Relaxed structures from a DFT study of Cl substituting for Si at the metastable form of the coincidence interface of tetragonal MoSi2(110) with O-terminated α-quartz SiO2(0001)

They can include metastable forms and reference structures, such as a clean host or a free molecule. Learned potentials proposed many of the starting structures, and made any amorphous part.

A periodic cell (ClMo47O84Si128), relaxed in r2SCAN with the first 48 atoms held:
260
Lattice="13.5521 0 0 6.7438 11.755 0 -0.3492 -0.0214 22.9423" pbc="T T T"
Si 16.511 5.204 0.283
Si 14.201 8.97 0.311
Si 11.928 5.315 0.405
Si 16.348 10.415 0.366
Si 7.39 2.471 0.475
Si 7.372 5.053 0.524
Si 7.349 10.39 0.49
Si 11.913 10.464 0.505
Si 9.685 6.475 0.552
Si 2.932 2.704 0.697
Mo 14.153 3.912 0.733
Mo 16.514 7.814 0.707
Mo 9.684 11.626 0.666
Mo 9.665 3.846 0.772
Si 14.214 6.468 0.814
Mo 7.365 7.794 0.77
Mo 11.899 7.837 0.845
Mo 18.674 11.575 0.752
Mo 14.141 11.664 0.805
Si 5.2 1.276 0.875
Si 9.543 1.252 0.949
Mo 5.162 3.832 0.851
Si 5.188 6.374 0.884
Si 9.77 9.127 0.893
Si 18.676 9.068 0.992
Si 13.552 1.611 1.136
Si 11.629 4.915 20.429
Si 16.412 6.561 20.674
Si 6.897 3.696 20.789
Si 12.889 10.057 20.752
Si 10.749 0.169 20.889
Si 2.037 1.526 20.91
O 11.441 3.391 20.943
Si 7.869 8.209 20.998
O 2.691 5.187 21.535
O 13.506 8.804 21.571
O 2.252 0.127 21.681
O 7.321 2.45 21.734
O 11.479 5.898 21.707
O 16.265 7.817 21.652
O 6.627 4.956 21.784
O 17.121 10.687 21.896
O 12.354 11.065 21.929
O 11.217 1.247 22.045
O 7.086 9.258 22.014
O 1.825 2.641 22.101
O 8.364 7.029 22.054
Si 11.406 2.902 22.54
Mo 1.795 1.874 2.915
Si 8.57 3.192 2.939
Si 10.802 4.49 2.885
Si 15.304 4.517 2.925
Si 15.347 7.135 2.95
Si 13.057 8.442 2.943
Si 8.547 11.027 2.917
Si 13.067 11.008 2.93
Si 17.543 11.023 2.914
Si 8.528 0.54 3.039
Si 4.025 0.552 2.973
Mo 6.286 1.877 3.044
Mo 10.829 1.858 3.019
Si 4.044 3.216 2.994
Si 13.044 3.296 2.957
Si 6.297 4.468 2.956
Mo 4.028 5.821 3.041
Mo 8.552 5.815 2.964
Mo 13.07 5.829 2.993
Si 6.306 7.104 3.001
Si 10.818 7.119 2.966
Si 8.513 8.401 2.954
Mo 6.29 9.717 3.044
Mo 10.785 9.736 3.048
Mo 15.321 9.716 3.039
Si 13.066 0.461 3.095
Si 17.527 8.406 3.05
Si 0.666 1.243 5.24
Si 5.185 1.233 5.221
Si 9.712 1.242 5.237
Si 2.892 2.533 5.225
Si 11.936 2.54 5.244
Mo 9.69 3.839 5.236
Mo 14.202 3.83 5.225
Si 2.891 5.147 5.247
Si 7.442 5.145 5.209
Si 11.942 5.148 5.236
Si 5.138 6.441 5.238
Si 9.663 6.434 5.198
Si 14.179 6.45 5.222
Mo 7.425 7.756 5.242
Mo 11.935 7.754 5.244
Si 9.682 9.07 5.223
Si 14.198 9.073 5.224
Si 16.429 10.363 5.219
Mo 9.65 11.696 5.237
Si 7.429 2.535 5.256
Mo 5.164 3.838 5.252
Mo 16.432 7.767 5.296
Si 5.16 9.067 5.251
Si 7.414 10.354 5.259
Si 11.93 10.368 5.254
Mo 14.184 11.67 5.279
Mo 18.696 11.673 5.27
Mo 4.047 5.823 7.445
Si 6.328 7.119 7.421
Si 4.031 0.574 7.459
Si 8.566 0.6 7.498
Si 13.05 0.573 7.508
Mo 1.768 1.867 7.484
Mo 6.303 1.881 7.502
Mo 10.804 1.892 7.494
Si 4.027 3.225 7.516
Si 8.585 3.19 7.539
Si 13.059 3.166 7.543
Si 6.289 4.474 7.504
Mo 8.563 5.776 7.5
Mo 13.062 5.775 7.506
Si 10.812 7.086 7.461
Si 8.556 8.397 7.496
Si 13.074 8.404 7.485
Si 17.581 8.409 7.537
Mo 6.286 9.695 7.492
Mo 10.794 9.71 7.483
Si 8.524 11.013 7.509
Si 13.031 11.031 7.547
Si 17.582 11.033 7.528
Si 10.811 4.458 7.562
Si 15.333 4.474 7.569
Si 15.342 7.054 7.56
Mo 15.296 9.715 7.592
Si 5.285 6.458 9.501
Si 0.626 1.207 9.714
Si 5.082 1.271 9.675
Si 2.898 2.457 9.695
Mo 5.14 3.859 9.653
Si 9.705 6.431 9.708
Mo 7.464 7.701 9.702
Mo 11.998 7.744 9.674
Si 9.727 9.024 9.747
Mo 9.596 11.642 9.683
Mo 18.706 11.702 9.673
Si 9.812 1.298 9.801
Si 7.334 2.583 9.751
Mo 14.219 3.757 9.79
Mo 9.706 3.852 9.84
Si 7.48 5.117 9.751
Si 12.006 5.057 9.764
Si 14.264 6.322 9.755
Mo 16.473 7.804 9.84
Si 5.239 9.099 9.817
Si 7.359 10.31 9.766
Si 11.845 10.38 9.798
Si 16.438 10.513 9.8
Mo 14.102 11.734 9.765
Mo 14.245 9.041 9.914
Mo 12.084 2.462 10.769
Cl 3.655 5.78 11.473
Si 15.62 4.031 11.859
Si 16.696 8.961 11.95
Si 8.89 11.316 11.936
Si 6.682 0.601 11.984
O 9.858 3.755 11.972
Si 7.546 6.826 11.961
Si 12.286 7.54 12.019
O 3.339 3.114 12.44
O 5.307 1.27 12.566
O 12.514 1.947 12.593
O 8.586 5.919 12.824
O 13.531 6.905 12.837
O 9.543 10.14 12.833
O 7.543 11.735 12.758
O 6.2 6.829 12.901
O 18.027 8.937 12.9
O 15.565 9.689 12.867
O 15.041 4.721 13.218
O 11.265 8.067 13.162
O 7.541 0.254 13.318
Si 9.266 4.482 13.268
Si 4.379 2.322 13.405
Si 13.337 0.961 13.583
Si 5.419 7.943 13.778
Si 14.238 5.928 13.923
Si 10.372 9.225 13.853
O 8.091 3.615 14.046
Si 15.108 10.775 13.982
O 5.418 3.323 14.132
O 10.457 4.821 14.332
O 12.279 0.08 14.448
O 3.441 1.485 14.427
O 6.58 8.831 14.469
O 14.313 1.762 14.61
O 11.399 10.21 14.611
O 15.306 6.833 14.739
O 16.405 11.366 14.697
O 13.08 5.278 14.817
O 4.438 7.185 14.805
O 9.277 8.476 14.76
Si 6.784 3.499 15.011
O 14.078 10.023 14.963
Si 2.17 1.768 15.409
Si 11.602 5.073 15.438
Si 7.836 8.638 15.477
Si 17.784 11.68 15.475
Si 16.631 6.999 15.663
Si 12.626 10.169 15.668
O 6.604 4.868 15.851
O 6.888 2.231 16.033
O 2.346 3.232 16.044
O 10.805 1.306 16.271
O 11.256 6.43 16.255
O 7.6 7.301 16.313
O 11.731 3.796 16.42
O 7.898 9.954 16.381
O 2.221 0.622 16.545
O 3.276 5.665 16.537
O 18.051 10.447 16.498
O 12.577 11.556 16.472
O 16.442 8.316 16.584
O 12.418 8.863 16.569
Si 7.171 5.896 16.956
Si 6.448 1.133 17.149
Si 2.584 4.354 17.174
Si 11.201 2.521 17.252
Si 11.835 7.535 17.279
Si 8.415 11.101 17.369
Si 17.246 9.417 17.468
O 8.505 5.246 17.591
O 14.69 4.774 17.763
O 7.789 0.691 17.957
O 5.996 6.218 18.017
O 5.271 1.711 18.102
O 9.88 2.998 18.06
O 13.097 6.928 18.076
O 12.367 1.982 18.244
O 10.581 8.017 18.191
O 7.122 11.549 18.213
O 3.589 3.776 18.285
O 16.143 10.275 18.301
O 9.602 10.516 18.304
O 4.79 8.634 18.379
Si 9.244 4.345 18.701
Si 14.051 5.845 18.799
Si 15.221 11.418 19.004
Si 13.13 0.855 19.116
Si 4.421 2.666 19.104
Si 5.444 7.31 19.081
Si 10.231 9.278 19.143
O 10.461 5.212 19.339
O 15.274 6.606 19.514
O 8.122 3.956 19.782
O 13.11 5.028 19.814
O 11.616 9.71 19.831
O 14.03 10.734 19.841
O 6.754 7.731 19.95
O 18.784 11.725 19.946
O 9.459 0.518 19.988
O 3.341 1.836 19.988
O 5.504 3.408 20.033
O 4.325 6.588 19.971
O 0.661 1.583 20.062
O 9.142 8.819 20.25

A periodic cell (Mo47O84Si129), relaxed in r2SCAN with the first 48 atoms held:
260
Lattice="13.5521 0 0 6.7438 11.755 0 -0.3492 -0.0214 22.9423" pbc="T T T"
Si 16.511 5.204 0.283
Si 14.201 8.97 0.311
Si 11.928 5.315 0.405
Si 16.348 10.415 0.366
Si 7.39 2.471 0.475
Si 7.372 5.053 0.524
Si 7.349 10.39 0.49
Si 11.913 10.464 0.505
Si 9.685 6.475 0.552
Si 2.932 2.704 0.697
Mo 14.153 3.912 0.733
Mo 16.514 7.814 0.707
Mo 9.684 11.626 0.666
Mo 9.665 3.846 0.772
Si 14.214 6.468 0.814
Mo 7.365 7.794 0.77
Mo 11.899 7.837 0.845
Mo 18.674 11.575 0.752
Mo 14.141 11.664 0.805
Si 5.2 1.276 0.875
Si 9.543 1.252 0.949
Mo 5.162 3.832 0.851
Si 5.188 6.374 0.884
Si 9.77 9.127 0.893
Si 18.676 9.068 0.992
Si 13.552 1.611 1.136
Si 11.629 4.915 20.429
Si 16.412 6.561 20.674
Si 6.897 3.696 20.789
Si 12.889 10.057 20.752
Si 10.749 0.169 20.889
Si 2.037 1.526 20.91
O 11.441 3.391 20.943
Si 7.869 8.209 20.998
O 2.691 5.187 21.535
O 13.506 8.804 21.571
O 2.252 0.127 21.681
O 7.321 2.45 21.734
O 11.479 5.898 21.707
O 16.265 7.817 21.652
O 6.627 4.956 21.784
O 17.121 10.687 21.896
O 12.354 11.065 21.929
O 11.217 1.247 22.045
O 7.086 9.258 22.014
O 1.825 2.641 22.101
O 8.364 7.029 22.054
Si 11.406 2.902 22.54
Mo 1.794 1.876 2.916
Si 8.569 3.196 2.939
Si 10.8 4.494 2.886
Si 15.303 4.521 2.924
Si 15.347 7.138 2.945
Si 13.054 8.445 2.942
Si 8.545 11.028 2.919
Si 13.064 11.012 2.93
Si 17.543 11.026 2.913
Si 8.526 0.544 3.038
Si 4.022 0.554 2.973
Mo 6.283 1.881 3.045
Mo 10.828 1.863 3.021
Si 4.042 3.22 2.994
Si 13.043 3.299 2.957
Si 6.296 4.472 2.956
Mo 4.029 5.824 3.044
Mo 8.55 5.818 2.969
Mo 13.068 5.832 2.993
Si 6.306 7.107 3.004
Si 10.815 7.123 2.969
Si 8.508 8.402 2.962
Si 17.526 8.411 3.048
Mo 6.289 9.721 3.046
Mo 15.319 9.72 3.039
Si 13.065 0.465 3.097
Mo 10.781 9.737 3.051
Si 0.665 1.25 5.244
Si 5.182 1.237 5.22
Si 9.711 1.25 5.235
Si 2.886 2.535 5.22
Si 11.935 2.548 5.245
Mo 9.688 3.846 5.241
Mo 14.198 3.836 5.228
Si 7.438 5.154 5.217
Si 11.937 5.157 5.238
Si 5.141 6.449 5.234
Si 9.656 6.441 5.205
Si 14.171 6.456 5.209
Si 9.672 9.073 5.229
Si 14.193 9.082 5.221
Si 16.426 10.37 5.217
Mo 9.643 11.701 5.243
Si 7.429 2.541 5.254
Mo 5.16 3.847 5.258
Si 2.894 5.156 5.253
Mo 7.411 7.757 5.261
Mo 11.928 7.76 5.251
Mo 16.435 7.769 5.288
Si 5.159 9.072 5.253
Si 7.409 10.358 5.264
Si 11.921 10.372 5.255
Mo 14.18 11.678 5.278
Mo 18.695 11.681 5.274
Si 4.023 0.571 7.462
Si 8.564 0.61 7.488
Si 13.046 0.586 7.513
Mo 1.764 1.892 7.498
Mo 6.304 1.884 7.506
Mo 10.803 1.906 7.497
Si 4.046 3.205 7.489
Si 8.581 3.202 7.537
Si 6.288 4.491 7.503
Si 15.323 4.484 7.545
Mo 4.02 5.815 7.5
Mo 8.551 5.787 7.507
Mo 13.071 5.786 7.51
Si 6.291 7.102 7.516
Si 10.802 7.099 7.468
Si 15.309 7.108 7.498
Si 8.533 8.397 7.511
Si 13.06 8.424 7.5
Si 17.58 8.418 7.518
Mo 6.275 9.698 7.497
Mo 10.78 9.718 7.49
Si 8.513 11.021 7.515
Si 13.025 11.036 7.541
Si 17.576 11.046 7.528
Si 13.061 3.185 7.555
Si 10.811 4.473 7.564
Mo 15.282 9.729 7.579
Mo 5.154 3.839 9.632
Si 0.6 1.248 9.721
Si 5.103 1.255 9.678
Si 2.932 2.454 9.69
Si 9.692 6.438 9.711
Si 14.212 6.419 9.743
Mo 7.44 7.701 9.729
Mo 11.975 7.754 9.689
Mo 9.577 11.65 9.691
Mo 18.698 11.739 9.679
Si 9.788 1.295 9.778
Si 7.372 2.578 9.771
Mo 14.302 3.819 9.827
Mo 9.723 3.858 9.824
Si 12.034 5.045 9.787
Si 7.462 5.105 9.755
Si 2.989 5.217 9.79
Si 5.151 6.421 9.754
Mo 16.438 7.838 9.752
Si 9.691 9.022 9.757
Si 5.206 9.125 9.802
Si 7.338 10.313 9.778
Si 11.811 10.38 9.803
Si 16.435 10.496 9.785
Mo 14.105 11.729 9.759
Mo 14.209 9.104 9.961
Mo 11.968 2.447 10.824
Si 15.514 3.881 11.94
Si 8.872 11.318 11.94
Si 6.697 0.574 11.979
O 9.913 3.712 11.973
Si 7.527 6.771 11.96
Si 12.267 7.546 12.03
Si 16.646 8.715 11.983
O 3.396 3.171 12.412
O 5.335 1.275 12.564
O 12.461 1.958 12.643
O 0.774 -0.007 12.746
O 8.587 5.867 12.81
O 15.555 9.587 12.845
O 6.159 6.707 12.885
O 13.517 6.926 12.859
O 18.012 8.832 12.884
O 9.519 10.156 12.86
O 15.2 4.857 13.197
O 11.241 8.069 13.165
O 7.556 0.184 13.301
Si 9.295 4.447 13.26
Si 4.407 2.335 13.393
Si 13.318 0.961 13.59
Si 5.412 7.848 13.762
Si 14.262 5.96 13.925
Si 10.363 9.234 13.863
O 8.124 3.579 14.049
Si 15.125 10.697 13.953
O 5.444 3.321 14.137
O 10.483 4.809 14.318
O 3.434 1.508 14.389
O 6.589 8.74 14.425
O 12.296 0.061 14.474
O 14.317 1.781 14.586
O 11.411 10.211 14.604
O 16.43 11.29 14.66
O 13.122 5.204 14.763
O 15.275 6.875 14.793
O 4.43 7.128 14.816
O 9.286 8.482 14.787
Si 6.812 3.498 15.012
O 14.09 9.979 14.957
Si 2.172 1.763 15.393
Si 11.642 5.046 15.412
Si 7.826 8.626 15.468
Si 17.777 11.66 15.471
Si 16.626 6.994 15.688
Si 12.64 10.161 15.659
O 6.636 4.881 15.83
O 2.349 3.22 16.042
O 6.902 2.244 16.051
O 10.768 1.3 16.242
O 11.322 6.417 16.218
O 7.611 7.314 16.349
O 7.836 9.969 16.336
O 11.747 3.773 16.403
O 12.605 11.56 16.445
O 2.22 0.599 16.51
O 18.056 10.458 16.525
O 3.253 5.658 16.559
O 16.467 8.317 16.6
O 12.414 8.871 16.578
Si 7.182 5.895 16.96
Si 6.464 1.128 17.149
Si 11.197 2.501 17.231
Si 2.582 4.333 17.183
Si 11.86 7.521 17.268
Si 8.41 11.08 17.34
Si 17.261 9.417 17.49
O 8.513 5.238 17.591
O 14.689 4.734 17.785
O 7.806 0.68 17.952
O 5.997 6.203 18.017
O 5.285 1.686 18.11
O 9.89 2.994 18.053
O 13.13 6.918 18.054
O 12.367 1.946 18.21
O 10.608 7.974 18.198
O 9.607 10.459 18.241
O 7.151 11.537 18.227
O 3.604 3.753 18.275
O 16.153 10.263 18.326
O 4.809 8.632 18.391
Si 9.25 4.335 18.7
Si 14.061 5.832 18.8
Si 15.226 11.413 19.011
Si 13.137 0.844 19.112
Si 4.431 2.648 19.105
Si 5.45 7.298 19.085
Si 10.24 9.251 19.127
O 10.464 5.206 19.338
O 15.282 6.6 19.507
O 8.124 3.948 19.78
O 13.11 5.034 19.819
O 11.613 9.71 19.826
O 14.028 10.737 19.841
O 18.786 11.723 19.945
O 9.459 0.523 19.991
O 3.344 1.826 19.987
O 5.506 3.402 20.032
O 4.326 6.582 19.972
O 6.758 7.715 19.955
O 0.66 1.586 20.059
O 9.139 8.813 20.233

A periodic cell (ClMo47O84Si128), relaxed in r2SCAN with the first 48 atoms held:
260
Lattice="13.5521 0 0 6.7438 11.755 0 -0.3492 -0.0214 22.9423" pbc="T T T"
Si 16.511 5.204 0.283
Si 14.201 8.97 0.311
Si 11.928 5.315 0.405
Si 16.348 10.415 0.366
Si 7.39 2.471 0.475
Si 7.372 5.053 0.524
Si 7.349 10.39 0.49
Si 11.913 10.464 0.505
Si 9.685 6.475 0.552
Si 2.932 2.704 0.697
Mo 14.153 3.912 0.733
Mo 16.514 7.814 0.707
Mo 9.684 11.626 0.666
Mo 9.665 3.846 0.772
Si 14.214 6.468 0.814
Mo 7.365 7.794 0.77
Mo 11.899 7.837 0.845
Mo 18.674 11.575 0.752
Mo 14.141 11.664 0.805
Si 5.2 1.276 0.875
Si 9.543 1.252 0.949
Mo 5.162 3.832 0.851
Si 5.188 6.374 0.884
Si 9.77 9.127 0.893
Si 18.676 9.068 0.992
Si 13.552 1.611 1.136
Si 11.629 4.915 20.429
Si 16.412 6.561 20.674
Si 6.897 3.696 20.789
Si 12.889 10.057 20.752
Si 10.749 0.169 20.889
Si 2.037 1.526 20.91
O 11.441 3.391 20.943
Si 7.869 8.209 20.998
O 2.691 5.187 21.535
O 13.506 8.804 21.571
O 2.252 0.127 21.681
O 7.321 2.45 21.734
O 11.479 5.898 21.707
O 16.265 7.817 21.652
O 6.627 4.956 21.784
O 17.121 10.687 21.896
O 12.354 11.065 21.929
O 11.217 1.247 22.045
O 7.086 9.258 22.014
O 1.825 2.641 22.101
O 8.364 7.029 22.054
Si 11.406 2.902 22.54
Mo 1.797 1.873 2.911
Si 8.569 3.194 2.939
Si 13.039 3.299 2.944
Si 10.799 4.494 2.886
Si 15.306 4.52 2.921
Si 15.35 7.136 2.946
Si 13.056 8.444 2.943
Si 8.548 11.025 2.917
Si 13.066 11.008 2.931
Si 17.543 11.022 2.916
Si 8.527 0.541 3.037
Si 4.026 0.552 2.973
Mo 6.287 1.878 3.043
Mo 10.828 1.86 3.014
Si 4.047 3.219 2.993
Si 6.3 4.471 2.958
Mo 4.031 5.822 3.04
Mo 8.551 5.817 2.968
Mo 13.07 5.832 2.99
Si 6.308 7.105 3.004
Si 10.816 7.121 2.97
Si 8.51 8.4 2.966
Mo 6.291 9.716 3.044
Mo 15.321 9.717 3.038
Si 13.068 0.458 3.092
Si 17.53 8.409 3.052
Mo 10.784 9.735 3.051
Si 0.667 1.243 5.233
Si 5.19 1.233 5.221
Si 9.711 1.244 5.231
Si 2.895 2.53 5.208
Si 11.935 2.543 5.234
Mo 9.691 3.843 5.234
Mo 14.194 3.829 5.205
Si 7.436 5.152 5.231
Si 11.937 5.155 5.234
Si 5.151 6.449 5.233
Si 9.655 6.439 5.206
Si 14.174 6.458 5.202
Si 9.677 9.069 5.23
Si 14.197 9.076 5.225
Si 16.43 10.362 5.223
Mo 9.649 11.698 5.236
Si 7.43 2.541 5.255
Mo 5.169 3.839 5.253
Si 2.906 5.156 5.253
Mo 7.411 7.75 5.265
Mo 11.933 7.755 5.25
Mo 16.436 7.771 5.288
Si 5.158 9.062 5.266
Si 7.413 10.354 5.26
Si 11.926 10.368 5.257
Mo 14.183 11.67 5.277
Mo 18.694 11.678 5.262
Si 15.291 4.464 7.433
Mo 3.992 5.792 7.445
Si 4.033 0.562 7.453
Si 8.569 0.599 7.482
Si 13.053 0.582 7.496
Mo 1.77 1.887 7.483
Mo 6.316 1.878 7.505
Mo 10.807 1.897 7.479
Si 4.067 3.191 7.488
Si 8.579 3.193 7.535
Si 13.053 3.171 7.543
Si 6.279 4.519 7.546
Mo 8.569 5.771 7.503
Mo 13.074 5.783 7.517
Si 10.801 7.095 7.47
Si 15.313 7.105 7.502
Si 8.529 8.395 7.506
Si 13.066 8.424 7.505
Mo 6.279 9.715 7.476
Mo 10.788 9.714 7.488
Si 8.517 11.015 7.513
Si 13.037 11.026 7.549
Si 17.579 11.028 7.516
Si 10.813 4.465 7.557
Si 6.273 7.089 7.577
Si 17.608 8.375 7.575
Mo 15.292 9.713 7.594
Si 2.898 5.077 9.536
Mo 11.953 -0.008 9.664
Si 0.601 1.248 9.701
Si 5.117 1.283 9.657
Si 9.782 1.295 9.748
Si 2.922 2.447 9.672
Mo 5.172 3.834 9.667
Si 9.691 6.421 9.715
Mo 7.461 7.731 9.718
Mo 11.971 7.757 9.692
Si 9.668 9.013 9.742
Mo 9.588 11.666 9.679
Si 7.387 2.583 9.782
Mo 9.729 3.842 9.819
Mo 14.292 3.813 9.793
Si 12.015 5.035 9.774
Si 7.495 5.119 9.77
Si 14.189 6.397 9.773
Mo 16.483 7.794 9.821
Si 5.253 9.094 9.81
Si 7.338 10.332 9.752
Si 11.822 10.373 9.806
Si 16.465 10.508 9.78
Mo 14.115 11.718 9.762
Mo 14.254 9.047 9.98
Mo 11.971 2.424 10.803
Cl 3.959 5.879 11.381
Si 16.667 9.01 11.925
Si 8.855 11.321 11.918
Si 6.656 0.607 11.957
O 9.871 3.674 11.975
Si 15.403 3.845 11.969
Si 7.517 6.749 11.952
Si 12.229 7.562 12.039
O 3.273 3.11 12.43
O 5.263 1.272 12.514
O 12.455 1.956 12.629
O 7.505 11.741 12.74
O 8.559 5.834 12.807
O 9.523 10.169 12.83
O 6.21 6.834 12.943
O 13.479 6.932 12.859
O 18.002 8.93 12.865
O 15.536 9.714 12.86
O 15.067 4.792 13.237
O 11.203 8.072 13.184
O 7.499 0.276 13.307
Si 9.258 4.414 13.26
Si 4.349 2.313 13.377
Si 13.305 0.96 13.58
Si 5.402 7.967 13.771
Si 14.206 5.971 13.94
Si 10.349 9.269 13.862
Si 15.088 10.813 13.97
O 5.4 3.31 14.092
O 8.081 3.559 14.057
O 10.444 4.781 14.322
O 3.428 1.477 14.409
O 12.284 0.079 14.484
O 6.545 8.881 14.466
O 14.311 1.793 14.558
O 11.416 10.246 14.579
O 16.399 11.41 14.654
O 13.062 5.271 14.812
O 15.263 6.882 14.757
O 4.406 7.215 14.793
O 9.255 8.579 14.811
Si 6.759 3.421 14.999
O 14.085 10.067 14.984
Si 2.147 1.697 15.392
Si 11.584 5.036 15.431
Si 7.785 8.602 15.48
Si 17.764 11.666 15.478
Si 16.612 6.978 15.659
Si 12.616 10.149 15.664
O 6.562 4.728 15.924
O 6.838 2.107 15.96
O 2.322 3.1 16.145
O 7.566 7.156 16.111
O 10.786 1.262 16.322
O 11.223 6.37 16.277
O 2.158 0.433 16.392
O 11.735 3.745 16.389
O 3.253 5.579 16.43
O 12.401 8.787 16.474
O 18 10.396 16.458
O 7.776 9.768 16.573
O 12.534 11.474 16.567
O 16.434 8.238 16.657
Si 7.143 5.847 16.927
Si 6.416 1.088 17.154
Si 2.573 4.316 17.172
Si 11.186 2.507 17.262
Si 11.82 7.504 17.261
Si 8.368 11.023 17.376
Si 17.226 9.394 17.48
O 8.489 5.271 17.607
O 14.69 4.78 17.752
O 7.773 0.695 17.963
O 9.863 3.016 18.044
O 5.986 6.268 17.974
O 5.252 1.726 18.083
O 13.091 6.923 18.066
O 10.584 8.026 18.172
O 7.119 11.591 18.205
O 12.349 2.002 18.271
O 3.595 3.812 18.304
O 16.126 10.273 18.293
O 9.593 10.519 18.311
O 4.791 8.665 18.41
Si 9.237 4.358 18.701
Si 14.049 5.846 18.794
Si 15.215 11.42 19.003
Si 13.123 0.871 19.128
Si 4.416 2.676 19.103
Si 5.442 7.324 19.079
Si 10.232 9.277 19.139
O 10.461 5.216 19.339
O 15.27 6.605 19.515
O 8.122 3.958 19.785
O 13.108 5.027 19.808
O 11.617 9.708 19.827
O 14.029 10.737 19.845
O 18.787 11.724 19.949
O 9.464 0.517 19.98
O 3.333 1.84 19.976
O 5.507 3.403 20.032
O 4.323 6.588 19.959
O 6.756 7.722 19.952
O 0.654 1.592 20.076
O 9.144 8.811 20.244
